Relaxed point defects in Li2MgSiTe4 (Pmn21)

Each is one defect in a periodic cell, named by the atoms that it adds and removes. Nearby atoms may have rearranged, and its site needn't be the most stable one. Unless it was free, the lattice is the bulk crystal's, which may come from another functional.

Mg in place of one Te atom (Li12Mg7Si6Te23, charge +3, atomic moments summing to 0.5 μB), relaxed in r2SCAN:
48
Lattice="0 7.7761 -7.2493 8.6995 0 -7.2493 -8.6995 -7.7761 -7.2493" pbc="T T T"
Te 0.03 -1.01 -18.842
Si -0.077 1.407 -18.084
Mg 0.206 -1.404 -15.873
Te 0.183 1.336 -15.583
Te 0.045 -6.322 -15.524
Te -2.176 -2.761 -15.332
Te -4.113 1.015 -15.329
Te 6.484 5.216 -15.344
Si -4.032 -1.314 -14.464
Li 2.31 2.664 -14.499
Li -2.212 -5.357 -14.392
Li -1.982 2.514 -14.425
Te 4.21 -1.4 -12.048
Te 4.326 6.115 -12.017
Te 1.813 -5.069 -11.899
Te -3.857 -1.293 -11.887
Te 6.747 2.535 -11.701
Te 2.128 2.635 -11.713
Te -2.175 -5.256 -11.649
Te -2.042 2.601 -11.634
Li -6.323 -2.473 -11.321
Mg -4.685 1.26 -11.122
Mg -4.346 -6.915 -10.912
Li 1.987 -2.513 -10.949
Mg 4.452 1.137 -10.854
Li 6.559 5.145 -10.86
Si 0.106 1.53 -10.8
Li 2.157 5.228 -10.574
Li -3.641 -3.512 -10.064
Mg -2.059 -0.01 -9.781
Te -5.98 -2.777 -8.405
Te -4.282 1.033 -8.26
Te 0.014 1.554 -8.255
Te 2.382 -2.553 -8.224
Te -2.034 -2.337 -8.073
Te 4.358 1.001 -8.055
Te 2.516 5.256 -7.786
Li -6.342 -5.365 -7.357
Si 4.421 -1.371 -7.275
Si -4.258 -1.312 -7.285
Li -2.266 2.644 -7.156
Mg 0.076 6.66 -7.247
Mg 0.383 -0.993 -7.056
Li 2.359 2.565 -7.088
Te 2.118 2.475 -4.373
Te 0.048 -1.083 -4.318
Li -2.227 -2.426 -3.593
Si 0.044 1.297 -3.536

Mg in place of one Te atom (Li12Mg7Si6Te23, charge +1, atomic moments summing to 0.4 μB), relaxed in r2SCAN:
48
Lattice="0 7.7761 -7.2493 8.6995 0 -7.2493 -8.6995 -7.7761 -7.2493" pbc="T T T"
Te -0.011 -0.914 -18.879
Si -0.027 1.512 -18.1
Mg 0.175 -1.269 -15.914
Te 0.124 1.456 -15.595
Te 0.093 -6.345 -15.498
Te -2.146 -2.669 -15.351
Te -4.149 1.12 -15.385
Te 4.405 1.156 -15.4
Te 6.448 5.162 -15.269
Si -4.116 -1.265 -14.551
Li -2.164 -5.288 -14.437
Li -2.041 2.616 -14.408
Li 2.28 2.622 -14.399
Te 4.346 -1.425 -12.04
Te -4.067 -1.268 -11.918
Te 4.307 6.184 -11.941
Te 1.963 -5.068 -11.836
Te -2.111 -5.088 -11.676
Te 1.947 2.32 -11.666
Te -2.005 2.704 -11.661
Te 6.713 2.542 -11.61
Li -6.461 -2.474 -11.183
Mg -4.292 -6.804 -10.958
Mg -4.399 1.398 -10.945
Li 6.567 5.179 -10.867
Li 2.25 -2.57 -10.8
Mg 4.371 1.083 -10.848
Si -0.134 1.193 -10.681
Li 2.109 4.986 -10.732
Mg -1.613 -0.974 -10.574
Li -3.864 -3.597 -9.97
Te -6.117 -2.671 -8.348
Te -1.958 -2.392 -8.169
Te 0.058 1.713 -8.175
Te 2.295 -2.503 -8.075
Te 4.424 0.996 -8.027
Te 2.462 5.235 -7.932
Li -6.346 -5.255 -7.314
Si -4.226 -1.226 -7.328
Mg 0.06 6.605 -7.303
Si 4.402 -1.37 -7.214
Mg 0.24 -0.829 -7.092
Li -2.225 2.562 -7.08
Li 2.388 2.575 -7.15
Te 2.118 2.535 -4.399
Te 0.07 -1.052 -4.318
Li -2.151 -2.459 -3.535
Si 0.059 1.316 -3.516

Mg in place of one Te atom (Li12Mg7Si6Te23, charge -1, atomic moments summing to 0.3 μB), relaxed in r2SCAN:
48
Lattice="0 7.7761 -7.2493 8.6995 0 -7.2493 -8.6995 -7.7761 -7.2493" pbc="T T T"
Te 0.066 -1.287 -18.955
Te 2.056 2.288 -19.021
Si 0.045 1.072 -18.077
Te -0.035 -6.474 -15.608
Te 0.015 1.19 -15.558
Te 6.255 5.215 -15.396
Te -2.282 -2.596 -15.25
Te 4.242 1.011 -15.307
Te -4.221 1.118 -15.291
Li -2.181 -5.273 -14.511
Si -4.309 -1.261 -14.477
Li 2.132 2.616 -14.495
Mg 0.13 -1.349 -14.324
Te -4.2 -1.532 -11.973
Te 4.3 6.282 -11.936
Te -2.012 -5.562 -11.783
Li -1.84 -2.847 -11.808
Te 3.472 -1.211 -11.782
Te -2.108 2.643 -11.826
Te 1.933 2.828 -11.721
Te 6.517 2.621 -11.639
Mg 0.567 -1.141 -10.896
Li 1.915 5.429 -10.93
Mg -4.42 -6.737 -10.83
Li -6.446 -2.634 -10.786
Mg -4.213 1.01 -10.831
Mg 4.12 1.301 -10.798
Si -0.031 1.457 -10.788
Li 6.547 5.241 -10.761
Li 2.994 -3.445 -10.286
Te -1.368 -2.376 -9.148
Te -0.068 2.003 -8.255
Te 2.381 5.281 -8.151
Te -6.349 -2.701 -8.072
Te 2.167 -2.266 -8.012
Te 4.307 1.163 -7.99
Li -1.937 -4.801 -7.53
Mg -0.16 -0.641 -7.405
Li -6.49 -5.317 -7.315
Mg -0.043 6.506 -7.282
Si 4.324 -1.227 -7.209
Li -2.466 2.595 -7.16
Si -4.274 -1.442 -7.061
Li 2.244 2.707 -7.125
Te -0.339 -1.008 -4.592
Te 1.948 2.485 -4.414
Li -2.635 -2.389 -3.739
Si -0.156 1.307 -3.63

Si in place of one Te atom (Li12Mg6Si7Te23, charge -2), loosely relaxed in r2SCAN:
48
Lattice="0 7.7761 -7.2493 8.6995 0 -7.2493 -8.6995 -7.7761 -7.2493" pbc="T T T"
Te 0.011 -0.914 -18.864
Si -0.01 1.525 -17.835
Te -0.024 -6.353 -15.64
Si -0.023 2.031 -15.63
Te 2.198 -2.384 -15.357
Te -4.446 1.04 -15.358
Te -2.264 -2.397 -15.338
Te 4.341 1.005 -15.31
Te 6.479 5.199 -15.273
Mg -0.007 -0.432 -14.755
Li -2.248 -5.132 -14.603
Si -4.361 -1.31 -14.484
Li -2.214 2.266 -14.357
Li 2.146 2.33 -14.352
Te 4.382 -1.492 -11.989
Te -4.319 -1.408 -11.95
Te 4.357 6.309 -11.953
Te -2.042 -5.209 -11.872
Te 2.015 -5.176 -11.845
Te 0.023 -1.003 -11.843
Te 6.666 2.562 -11.709
Te -2.04 2.562 -11.593
Te 2.021 2.571 -11.58
Mg -4.246 -6.643 -10.942
Li -2.062 -2.633 -10.886
Li 2.123 -2.608 -10.878
Li -6.592 -2.494 -10.87
Mg 4.356 1.051 -10.934
Mg -4.457 1.18 -10.887
Li 6.639 5.283 -10.856
Si -0.013 1.253 -10.802
Li 2.139 5.244 -10.782
Te -0.02 1.182 -8.277
Te -2.304 -2.927 -8.084
Te 2.388 -2.843 -8.064
Te 4.339 0.973 -8.117
Te 2.289 5.185 -8.014
Mg 0.001 -1.486 -7.355
Li -6.549 -5.073 -7.334
Si -4.303 -1.407 -7.309
Li -2.203 2.494 -7.255
Li 2.181 2.454 -7.252
Si 4.352 -1.407 -7.247
Mg 0.02 6.704 -7.125
Te 0.015 -1.085 -4.501
Te 2.049 2.551 -4.479
Si 0.014 1.288 -3.659
Li -2.107 -2.544 -3.545

Si in place of one Te atom (Li12Mg6Si7Te23, charge -1, atomic moments summing to 0.4 μB), relaxed in r2SCAN:
48
Lattice="0 7.7761 -7.2493 8.6995 0 -7.2493 -8.6995 -7.7761 -7.2493" pbc="T T T"
Te 0.023 -1.013 -18.96
Si -0.016 1.363 -17.975
Si -0.059 1.632 -15.705
Te 0.036 -6.366 -15.621
Te -2.244 -2.529 -15.314
Te 2.251 -2.538 -15.34
Te -4.209 1.056 -15.335
Te 4.183 1.051 -15.3
Te 6.403 5.181 -15.318
Mg 0.025 -0.774 -14.686
Li -2.221 -5.237 -14.558
Si -4.282 -1.309 -14.481
Li -2.065 2.591 -14.37
Li 1.98 2.482 -14.339
Te 4.334 -1.479 -11.986
Te -4.296 -1.425 -11.954
Te 4.366 6.302 -11.958
Te -2.033 -5.233 -11.817
Te 2.01 -5.221 -11.778
Te 0.027 -1.001 -11.782
Te 6.662 2.55 -11.705
Te -2.051 2.582 -11.621
Te 2.013 2.593 -11.597
Mg -4.28 -6.652 -10.923
Li -2.052 -2.61 -10.907
Li 2.09 -2.608 -10.863
Li -6.561 -2.523 -10.876
Mg 4.341 1.079 -10.917
Mg -4.42 1.151 -10.887
Si -0.021 1.298 -10.813
Li 6.64 5.239 -10.844
Li 2.143 5.262 -10.808
Te -0.048 1.35 -8.285
Te 2.326 -2.687 -8.07
Te -2.361 -2.617 -8.115
Te 4.318 0.981 -8.097
Te 2.362 5.232 -8.061
Li -6.409 -5.228 -7.293
Si -4.394 -1.339 -7.272
Mg -0.012 -1.253 -7.302
Si 4.341 -1.382 -7.236
Li -2.31 2.499 -7.241
Li 2.198 2.531 -7.245
Mg 0.014 6.642 -7.229
Te 0.009 -1.071 -4.471
Te 2.052 2.549 -4.471
Li -2.132 -2.524 -3.579
Si 0.016 1.301 -3.641

Si in place of one Li atom (Li11Mg6Si7Te24, charge +3), relaxed in r2SCAN:
48
Lattice="0 7.7761 -7.2493 8.6995 0 -7.2493 -8.6995 -7.7761 -7.2493" pbc="T T T"
Te -0.021 -1.093 -18.969
Si -0.111 1.264 -18.237
Te 0.077 1.492 -15.743
Te -0.027 -6.189 -15.509
Te -2.434 -2.254 -15.445
Te 4.166 0.777 -15.347
Te -4.482 1.181 -15.281
Te 6.36 5.094 -15.296
Li -2.368 -4.905 -14.476
Mg -0.115 -0.994 -14.472
Si -4.518 -1.303 -14.41
Li -2.107 2.573 -14.431
Li 2.248 2.596 -14.404
Te 4.326 6.339 -11.991
Te 2.068 -5.297 -11.88
Te 4.431 -1.564 -11.912
Te -4.377 -1.515 -11.927
Te -2.068 -5.147 -11.749
Te 0.042 -1.014 -11.713
Te -1.965 2.587 -11.7
Te 2.088 2.577 -11.672
Te 6.657 2.59 -11.657
Mg -4.398 -6.627 -11.079
Li 2.136 -2.505 -10.872
Mg -4.094 1.004 -10.869
Mg 4.359 1.054 -10.92
Li 2.149 5.224 -10.856
Li 6.516 5.249 -10.934
Li -6.609 -2.564 -10.817
Li -2.054 -2.504 -10.842
Si 0.062 1.341 -10.836
Te -0.008 1.469 -8.322
Te -2.188 -2.631 -8.083
Te 2.322 -2.575 -8.12
Te 4.498 0.995 -8.114
Te 2.219 5.263 -8.086
Te -6.376 -2.823 -7.995
Si 4.364 -1.36 -7.263
Li 2.299 2.513 -7.341
Mg -0.121 6.593 -7.257
Si -6.557 -5.292 -7.229
Mg 0.085 -1.081 -7.234
Li -2.34 2.397 -7.222
Si -4.194 -1.504 -7.145
Te 2.037 2.659 -4.513
Te 0.038 -0.988 -4.384
Si 0.043 1.395 -3.713
Li -2.029 -2.567 -3.519

Si in place of one Mg atom (Li12Mg5Si7Te24, charge +2), relaxed in r2SCAN:
48
Lattice="0 7.7761 -7.2493 8.6995 0 -7.2493 -8.6995 -7.7761 -7.2493" pbc="T T T"
Te 0.042 -1.148 -19.056
Si 0.02 1.168 -18.182
Te 0.013 -6.417 -15.597
Te 0.001 1.242 -15.539
Te 6.365 5.152 -15.374
Te -4.362 1.071 -15.332
Te 4.312 1.115 -15.307
Te 2.078 -2.457 -15.248
Te -2.07 -2.449 -15.239
Si 0.002 -1.073 -14.496
Li -2.261 2.572 -14.513
Li 2.215 2.628 -14.462
Li -2.147 -5.321 -14.378
Si -4.292 -1.24 -14.422
Te 4.366 6.27 -11.988
Te -4.279 -1.437 -11.922
Te 4.314 -1.415 -11.936
Te 0.036 -0.968 -11.913
Te -2.048 2.651 -11.788
Te 6.658 2.605 -11.682
Te 2.066 2.656 -11.727
Te -2.009 -5.278 -11.585
Te 2.029 -5.265 -11.604
Si 0.006 1.469 -10.979
Mg -4.405 -6.726 -10.928
Li -6.556 -2.558 -10.87
Li -2.064 -2.576 -10.906
Li 2.129 -2.585 -10.871
Mg -4.274 1.135 -10.871
Li 6.622 5.233 -10.874
Li 2.119 5.303 -10.865
Mg 4.362 1.161 -10.847
Te -0.027 1.359 -8.475
Te -2.524 -2.555 -8.149
Te 2.274 -2.532 -8.129
Te 2.549 5.131 -8.117
Te 4.365 1.043 -8.038
Mg 0.065 6.535 -7.411
Si 4.356 -1.341 -7.258
Mg -0.087 -1.165 -7.286
Si -4.43 -1.205 -7.175
Li -2.183 2.539 -7.199
Li 2.186 2.463 -7.213
Li -6.561 -5.287 -7.131
Te -0.007 -1.008 -4.484
Te 2.034 2.589 -4.44
Li -2.114 -2.49 -3.608
Si -0.009 1.345 -3.619

Mg in place of one Li atom (Li23Mg13Si12Te48, charge +1), relaxed in r2SCAN:
96
Lattice="8.6995 7.7761 -7.2493 -8.6995 7.7761 -7.2493 0 15.5522 7.2493" pbc="T T T"
Te 0.01 14.515 -11.707
Li -2.123 13.019 -10.856
Si -0.032 16.874 -10.877
Li 2.128 13.006 -10.838
Te 0.008 9.215 -8.357
Te 0.01 16.999 -8.367
Te 0.003 24.772 -8.351
Te -4.291 8.824 -8.116
Te 4.343 8.805 -8.096
Te -2.303 12.973 -8.094
Te 2.319 12.97 -8.087
Te -4.361 16.568 -8.09
Te 4.35 16.593 -8.073
Te -2.315 20.746 -8.086
Te 2.319 20.745 -8.088
Mg -6.484 10.308 -7.25
Mg 0.021 14.431 -7.274
Mg 0.001 22.204 -7.288
Mg -0.025 29.914 -7.266
Li -2.173 10.341 -7.208
Li 2.226 10.317 -7.222
Li 6.417 10.34 -7.208
Si -4.306 14.222 -7.225
Si 4.343 14.222 -7.239
Li -2.23 18.089 -7.229
Li 2.23 18.099 -7.21
Te -4.354 6.338 -4.714
Te 4.359 6.341 -4.727
Te -4.339 14.106 -4.718
Te 4.35 14.112 -4.721
Te -4.347 21.884 -4.727
Te 4.35 21.887 -4.726
Te -0.002 6.753 -4.469
Te -2.018 10.374 -4.458
Te 2.038 10.366 -4.46
Te 6.665 10.371 -4.461
Te 0.007 14.527 -4.465
Te -6.663 18.135 -4.462
Te -2.03 18.134 -4.468
Te 2.035 18.137 -4.456
Te 6.67 18.135 -4.466
Te 0.005 22.303 -4.468
Te -2.022 25.925 -4.469
Te 2.035 25.918 -4.471
Te -6.641 10.361 -4.443
Mg 4.341 8.904 -3.667
Mg -4.345 16.69 -3.653
Mg 4.352 16.683 -3.653
Mg 4.335 24.448 -3.667
Mg -4.329 24.457 -3.737
Li -2.114 5.245 -3.602
Li 2.122 5.258 -3.641
Mg -4.276 8.892 -3.624
Si 0.013 9.115 -3.622
Li -2.105 13.027 -3.589
Li 2.124 13.023 -3.595
Li 6.578 13.034 -3.59
Li -6.574 13.052 -3.586
Si 0.002 16.891 -3.621
Li -6.571 20.791 -3.615
Li -2.115 20.793 -3.614
Li 2.124 20.794 -3.601
Li 6.571 20.787 -3.609
Si 0.007 24.665 -3.629
Te -0.071 1.407 -1.094
Te 0.01 9.215 -1.101
Te -0.004 16.997 -1.099
Te 2.309 5.221 -0.86
Te 6.367 20.733 -0.85
Te -2.328 5.197 -0.847
Te -2.318 12.97 -0.836
Te 2.316 12.972 -0.836
Te -4.349 16.584 -0.84
Te 4.348 16.583 -0.831
Te 2.318 20.737 -0.836
Te -6.379 20.759 -0.848
Te -2.328 20.77 -0.843
Mg -0.002 14.425 -0.05
Mg -0.061 6.673 -0.01
Li -2.217 10.318 0.026
Li 2.226 10.322 0.03
Si -4.347 14.22 0.003
Si 4.351 14.216 -0.002
Li -6.471 18.086 0.018
Li -2.231 18.093 0.015
Li 2.224 18.083 0.025
Li 6.474 18.079 0.019
Si -4.356 21.981 0.024
Si 4.345 21.995 0
Mg 0.017 22.207 -0.037
Te 0.001 6.749 2.789
Te 0 14.522 2.783
Te -2.032 18.137 2.789
Te 2.036 18.146 2.807
Si 0.001 9.118 3.629
Si 0.001 16.886 3.585

One interstitial Li atom (Li25Mg12Si12Te48, charge +1), relaxed in r2SCAN:
97
Lattice="8.6995 7.7761 -7.2493 -8.6995 7.7761 -7.2493 0 15.5522 7.2493" pbc="T T T"
Te 0.005 14.511 -11.695
Li -2.141 12.997 -10.907
Si 0.008 16.873 -10.864
Li 2.128 13.012 -10.823
Te 0.001 24.8 -8.362
Te 0 9.215 -8.347
Te 0.018 16.956 -8.318
Te -2.44 12.869 -8.154
Te -4.366 8.797 -8.083
Te 4.348 8.803 -8.095
Te -4.345 16.563 -8.108
Te 4.339 16.579 -8.057
Te -2.312 20.751 -8.082
Te 2.313 20.839 -8.138
Te 2.304 12.999 -8.032
Mg -0.217 14.344 -7.424
Si -4.402 14.206 -7.259
Si 4.418 14.185 -7.278
Li 2.209 18.267 -7.324
Mg -0.019 22.244 -7.28
Mg 0.001 29.968 -7.28
Li -2.239 10.245 -7.208
Li -6.485 10.298 -7.211
Li 2.225 10.298 -7.229
Li 6.477 10.269 -7.203
Li -2.23 18.085 -7.243
Li 2.236 15.606 -5.954
Te 4.361 21.893 -4.751
Te -4.354 6.331 -4.716
Te 4.335 6.328 -4.745
Te -4.334 14.113 -4.738
Te 4.363 14.148 -4.728
Te -4.353 21.871 -4.722
Te 0.013 14.534 -4.555
Te 0.002 6.743 -4.474
Te -2.04 10.35 -4.457
Te 2.029 10.35 -4.471
Te -6.65 18.145 -4.478
Te 2.067 18.068 -4.512
Te -2.029 18.156 -4.479
Te 6.7 18.174 -4.479
Te 0.008 22.296 -4.47
Te -2.029 25.888 -4.466
Te -6.669 10.361 -4.436
Te 6.674 10.353 -4.433
Te 2.038 25.914 -4.446
Mg -4.354 8.896 -3.68
Mg 4.342 8.884 -3.677
Mg -4.357 16.684 -3.66
Mg -4.35 24.444 -3.656
Mg 4.353 24.453 -3.663
Li -2.115 5.23 -3.635
Li 2.117 5.235 -3.606
Si -0.004 9.101 -3.629
Li -6.58 13.04 -3.642
Li -2.112 13 -3.628
Li 2.123 12.982 -3.605
Li 6.597 13.011 -3.579
Mg 4.478 16.722 -3.574
Si -0.028 16.9 -3.631
Li -6.579 20.794 -3.586
Li -2.117 20.814 -3.59
Li 2.143 20.784 -3.64
Li 6.586 20.823 -3.597
Si 0.007 24.659 -3.618
Te -0.002 1.43 -1.1
Te -0.014 9.222 -1.108
Te 0.01 16.981 -1.126
Te -2.289 5.152 -0.859
Te -2.316 12.991 -0.873
Te 2.319 12.976 -0.853
Te 2.315 20.736 -0.87
Te 2.269 5.179 -0.835
Te -4.327 16.623 -0.844
Te 4.355 16.592 -0.8
Te -6.39 20.731 -0.827
Te -2.323 20.751 -0.836
Te 6.383 20.75 -0.843
Mg 0.004 6.669 -0.036
Li -2.222 10.345 0.013
Li 2.229 10.31 0.005
Si 4.352 14.21 0.011
Si -4.331 14.258 -0.016
Mg 0.004 14.414 -0.025
Li -6.47 18.09 0.041
Li -2.207 18.105 0.024
Li 2.221 18.098 0.03
Li 6.484 18.108 0.032
Si -4.362 21.986 0.006
Si 4.344 21.988 -0.015
Mg 0.003 22.194 -0.047
Te -0.017 6.763 2.774
Te 0.01 14.523 2.781
Te -2.028 18.125 2.782
Te 2.037 18.132 2.787
Si 0.021 9.129 3.622
Si 0.004 16.886 3.626

Li in place of one Mg atom (Li25Mg11Si12Te48, charge -1), relaxed in r2SCAN:
96
Lattice="8.6995 7.7761 -7.2493 -8.6995 7.7761 -7.2493 0 15.5522 7.2493" pbc="T T T"
Te -0.002 14.519 -11.712
Si -0.004 16.89 -10.868
Li -2.125 13.017 -10.834
Li 2.122 13.017 -10.835
Te -0.004 9.195 -8.351
Te -0.006 16.998 -8.346
Te -0.004 24.783 -8.335
Te -4.357 8.802 -8.083
Te 4.349 8.802 -8.082
Te -2.289 12.97 -8.078
Te 2.274 12.967 -8.078
Te -4.346 16.566 -8.078
Te 4.331 16.566 -8.079
Te -2.324 20.74 -8.086
Te 2.316 20.741 -8.086
Si -4.362 14.182 -7.259
Si 4.349 14.18 -7.262
Mg -0.007 14.429 -7.274
Mg -0.004 22.212 -7.312
Mg -0.005 29.973 -7.279
Li -6.471 10.337 -7.227
Li -2.229 10.315 -7.227
Li 2.219 10.314 -7.225
Li 6.462 10.337 -7.228
Li -2.239 18.08 -7.226
Li 2.225 18.081 -7.223
Te -4.347 6.331 -4.719
Te 4.343 6.332 -4.718
Te -4.338 14.101 -4.724
Te 4.335 14.099 -4.728
Te -4.352 21.889 -4.719
Te 4.349 21.889 -4.719
Te -0.001 6.751 -4.462
Te -2.038 10.348 -4.474
Te 2.034 10.347 -4.471
Te -6.664 10.352 -4.454
Te 6.659 10.354 -4.456
Te -2.035 18.127 -4.457
Te 2.032 18.128 -4.454
Te 6.669 18.127 -4.453
Te -0.002 22.292 -4.48
Te -2.034 25.908 -4.458
Te 2.03 25.908 -4.457
Te 0.001 14.516 -4.449
Te -6.674 18.129 -4.45
Mg -4.37 16.665 -3.677
Mg 4.367 16.663 -3.678
Mg -4.356 24.456 -3.652
Mg 4.353 24.456 -3.651
Li -2.119 5.246 -3.564
Li 2.117 5.246 -3.558
Mg -4.34 8.905 -3.637
Mg 4.337 8.905 -3.636
Si -0.003 9.12 -3.578
Li -6.596 13.04 -3.616
Li -2.125 12.998 -3.596
Li 2.126 12.997 -3.594
Li 6.595 13.041 -3.616
Si -0.002 16.88 -3.618
Li -6.577 20.779 -3.6
Li -2.122 20.788 -3.603
Li 2.12 20.789 -3.602
Li 6.575 20.777 -3.601
Si -0.002 24.652 -3.621
Te -0.004 1.433 -1.097
Te -0.007 9.161 -1.1
Te -0.004 16.975 -1.094
Te -2.346 5.186 -0.829
Te 2.334 5.186 -0.822
Te -2.324 12.946 -0.826
Te 2.317 12.942 -0.824
Te -4.351 16.578 -0.844
Te 4.342 16.576 -0.846
Te -6.385 20.741 -0.836
Te -2.321 20.739 -0.842
Te 2.312 20.739 -0.84
Te 6.376 20.74 -0.836
Li -0.01 6.62 -0.05
Li -2.205 10.26 0.017
Li 2.187 10.255 0.022
Si -4.35 14.212 0.003
Si 4.343 14.21 0.003
Mg -0.003 14.398 -0.038
Li -6.475 18.082 0.028
Li -2.23 18.081 0.025
Li 2.221 18.08 0.026
Li 6.465 18.08 0.027
Si -4.352 21.991 0.01
Si 4.344 21.99 0.011
Mg -0.004 22.192 -0.007
Te 0 6.751 2.756
Te -0.001 14.513 2.787
Te -2.032 18.133 2.786
Te 2.028 18.134 2.788
Si -0.002 9.062 3.632
Si -0.002 16.881 3.63
